Relaxed surfaces of VN (P-6m2)

Miller indices refer to the conventional cell with roughly a = 2.7 Å, c = 2.6 Å. A slab's termination, or an adsorbate's site, needn't be the most stable one. Unless it was free, the lattice is the bulk crystal's, which may come from another functional.

A (10-11) slab (9 N and 9 V atoms), relaxed in r2SCAN with the first 6 atoms held:
18
Lattice="2.7273 0 0 1.3637 3.5379 0 0 0 28.921" pbc="T T F"
N 2.727 2.8 12.555
V 2.727 0.768 12.849
N 1.364 1.223 14.314
V 2.727 2.729 14.607
N 1.364 3.184 16.072
V 1.364 1.153 16.366
N 1.364 0.564 7.327
V 2.727 1.901 7.611
N 1.364 2.416 9.046
V 1.364 0.391 9.319
N 2.727 0.845 10.799
V 1.364 2.345 11.091
N 2.727 1.607 17.833
V 1.364 3.114 18.122
N 1.364 0.022 19.602
V 2.727 1.543 19.891
N 1.364 1.971 21.379
V 2.727 3.494 21.555

A (10-10) slab (7 N and 7 V atoms), relaxed in r2SCAN with the first 6 atoms held:
14
Lattice="2.634 0 0 0 2.7273 0 0 0 29.5189" pbc="T T F"
V 0 0 12.004
N 1.317 1.364 12.791
V 0 1.364 14.366
N 1.317 0 15.153
V 0 0 16.728
N 1.317 1.364 17.515
V 0 0 7.333
N 1.317 1.364 8.019
V 0 1.364 9.639
N 1.317 0 10.425
V 0 1.364 19.098
N 1.317 0 19.872
V 0 0 21.515
N 1.317 1.364 22.1

A (20-21) slab (15 N and 15 V atoms), relaxed in r2SCAN with the first 14 atoms held:
30
Lattice="2.7273 0 0 1.3637 5.7733 0 0 0 29.8262" pbc="T T F"
V 1.364 3.841 11.59
N 2.727 2.317 11.77
V 2.727 0.471 12.668
N 2.727 4.72 12.848
V 2.727 2.874 13.746
N 1.364 1.351 13.925
V 2.727 5.278 14.823
N 1.364 3.754 15.003
V 1.364 1.908 15.901
N 2.727 0.384 16.081
V 1.364 4.312 16.979
N 2.727 2.788 17.158
V 2.727 0.942 18.056
N 2.727 5.191 18.236
V 1.364 5.582 7.391
N 2.727 4.243 7.517
V 2.727 2.435 8.35
N 1.364 0.935 8.415
V 2.727 4.814 9.45
N 1.364 3.261 9.628
V 1.364 1.444 10.505
N 1.364 5.704 10.685
V 2.727 3.337 19.141
N 1.364 1.825 19.338
V 2.727 5.767 20.189
N 1.364 4.227 20.354
V 1.364 2.352 21.357
N 2.727 0.809 21.496
V 1.364 4.752 22.235
N 2.727 3.449 22.4

A (30-31) slab (15 N and 15 V atoms), relaxed in r2SCAN with the first 12 atoms held:
30
Lattice="2.7273 0 0 1.3637 8.2475 0 0 0 25.4979" pbc="T T F"
N 2.727 0.36 10.675
V 1.364 4.371 11.052
N 2.727 2.884 11.429
V 1.364 6.895 11.806
N 2.727 5.407 12.183
V 2.727 1.171 12.56
N 2.727 7.931 12.938
V 2.727 3.695 13.315
N 1.364 2.207 13.692
V 2.727 6.218 14.069
N 1.364 4.731 14.446
V 1.364 0.494 14.823
V 1.364 8.052 7.421
N 2.727 6.752 7.721
V 2.727 2.461 8.094
N 1.364 1.024 8.339
V 2.727 5.085 8.777
N 1.364 3.591 9.071
V 2.727 7.567 9.57
N 1.364 6.059 9.94
V 1.364 1.849 10.293
N 1.364 7.254 15.194
V 1.364 3.039 15.549
N 2.727 1.532 15.912
V 1.364 5.546 16.398
N 2.727 4.005 16.734
V 1.364 8.043 17.108
N 2.727 6.641 17.324
V 2.727 2.293 17.704
N 1.364 1.06 18.062

A (11-22) slab (15 N and 15 V atoms), relaxed in r2SCAN:
30
Lattice="3.7916 0 0 0 4.7239 0 0 0 27.8226" pbc="T T F"
N 2.077 0.745 7.256
V 3.79 0.019 7.375
V 2.778 2.379 8.231
N 0.888 3.172 8.268
N 3.761 0.784 9.176
V 1.854 4.719 9.166
V 0.843 2.372 10.111
N 2.742 3.137 10.119
V 3.659 0.002 11.076
N 1.773 0.783 11.072
V 2.678 2.36 12.014
N 0.783 3.148 12.015
N 3.595 0.787 12.966
V 1.699 4.723 12.963
V 0.717 2.362 13.911
N 2.613 3.148 13.911
N 1.631 0.787 14.857
V 3.527 4.723 14.859
V 2.547 2.36 15.808
N 0.65 3.148 15.808
V 1.566 0.002 16.747
N 3.452 0.783 16.751
V 0.591 2.372 17.712
N 2.484 3.137 17.704
N 1.465 0.784 18.647
V 3.372 4.719 18.657
V 2.447 2.379 19.592
N 0.546 3.172 19.555
V 1.436 0.019 20.448
N 3.148 0.745 20.567

A (11-20) slab (11 N and 11 V atoms), relaxed in r2SCAN:
22
Lattice="2.634 0 0 0 4.7239 0 0 0 28.1966" pbc="T T F"
N 1.317 3.25 7.38
V 0 4.607 7.387
N 1.317 0.812 8.617
V 0 2.376 8.632
V 0 0.001 10.01
N 1.317 3.148 10.021
N 1.317 0.784 11.371
V 0 2.356 11.371
N 1.317 3.146 12.735
V 0 4.72 12.736
N 1.317 0.783 14.098
V 0 2.356 14.098
N 1.317 3.146 15.462
V 0 4.72 15.46
N 1.317 0.784 16.826
V 0 2.356 16.825
V 0 0.001 18.187
N 1.317 3.148 18.176
N 1.317 0.812 19.58
V 0 2.376 19.564
N 1.317 3.25 20.816
V 0 4.607 20.81

A (21-30) slab (15 N and 15 V atoms), relaxed in r2SCAN with the first 10 atoms held:
30
Lattice="2.634 0 0 0 7.2158 0 0 0 27.3558" pbc="T T F"
V 0 5.67 11.744
N 1.317 4.123 12.041
V 0 1.031 12.636
N 1.317 6.7 12.934
V 0 3.608 13.529
N 1.317 2.062 13.827
V 0 6.185 14.422
N 1.317 4.639 14.719
V 0 1.546 15.315
N 1.317 0 15.612
V 0 7.197 7.423
N 1.317 5.846 7.626
V 0 2.529 8.23
N 1.317 1.071 8.492
V 0 5.192 9.019
N 1.317 3.629 9.296
V 0 0.519 9.988
N 1.317 6.185 10.266
V 0 3.104 10.839
N 1.317 1.559 11.16
V 0 4.125 16.209
N 1.317 2.576 16.494
V 0 6.706 17.1
N 1.317 5.156 17.383
V 0 2.109 18.005
N 1.317 0.545 18.304
V 0 4.587 18.901
N 1.317 3.133 19.064
V 0 7.062 19.69
N 1.317 5.745 19.923

A (21-31) slab (15 N and 15 V atoms), relaxed in r2SCAN with the first 10 atoms held:
30
Lattice="3.7916 0 0 -1.1128 5.2929 0 0 0 26.5377" pbc="T T F"
N 0.783 2.834 11.507
V 0.717 4.88 11.648
N 2.613 4.529 12.353
V -0.132 1.283 12.494
N 1.764 0.932 13.198
V 1.698 2.979 13.339
N -0.198 2.627 14.044
V -0.264 4.674 14.185
N 1.632 4.323 14.889
V 2.679 1.077 15.03
N 0.703 4.852 7.33
V 1.758 1.322 7.519
N -0.091 1.464 8.073
V -0.116 3.421 8.271
N 1.781 3.046 8.962
V 1.708 5.074 9.108
N -0.201 4.727 9.837
V 0.846 1.496 9.947
N 2.752 1.135 10.659
V 2.674 3.181 10.804
N 0.786 0.728 15.739
V 0.72 2.77 15.867
N 2.618 2.407 16.569
V 2.541 4.477 16.717
N 0.648 4.117 17.454
V 1.678 0.891 17.599
N 3.545 0.489 18.262
V -0.256 2.539 18.383
N 1.641 2.338 19.033
V 1.702 4.189 19.114

A (11-21) slab (26 N and 26 V atoms), relaxed in r2SCAN:
52
Lattice="4.7239 0 0 0 5.9321 0 0 0 30.303" pbc="T T F"
V 4.578 0.141 7.483
N 0.734 1.759 7.859
N 3.232 4.851 7.91
V 2.39 0.694 8.526
V 4.687 3.536 8.469
N 0.788 5.329 9.042
N 3.181 2.399 9.179
V 0.003 1.254 9.725
V 2.369 4.215 9.654
N 3.136 0.078 10.317
N 0.798 3.059 10.298
V 2.377 1.893 10.926
V 0.005 4.838 10.903
N 0.786 0.698 11.518
N 3.156 3.682 11.519
V 0.009 2.513 12.13
V 2.363 5.471 12.119
N 3.156 1.337 12.732
N 0.793 4.305 12.73
V 0.005 0.168 13.334
V 2.367 3.136 13.336
N 0.792 1.965 13.941
N 3.155 4.932 13.939
V 2.367 0.796 14.546
V 0.006 3.762 14.546
N 3.154 2.592 15.152
N 0.792 5.559 15.151
V 0.005 1.423 15.757
V 2.367 4.389 15.757
N 3.154 0.254 16.361
N 0.793 3.218 16.364
V 2.367 2.05 16.969
V 0.005 5.014 16.967
N 0.795 0.882 17.571
N 3.155 3.845 17.573
V 0.001 2.679 18.184
V 2.371 5.638 18.173
N 3.148 1.52 18.785
N 0.794 4.468 18.784
V 0.015 0.325 19.377
V 2.367 3.312 19.4
N 0.774 2.14 19.986
N 3.16 5.091 20.005
V 2.365 0.964 20.577
V 0.007 3.936 20.649
N 0.819 5.751 21.124
N 3.15 2.821 21.261
V 0.028 1.525 21.777
V 2.325 4.614 21.834
N 3.096 0.459 22.443
N 0.87 3.299 22.393
V 2.216 2.078 22.82
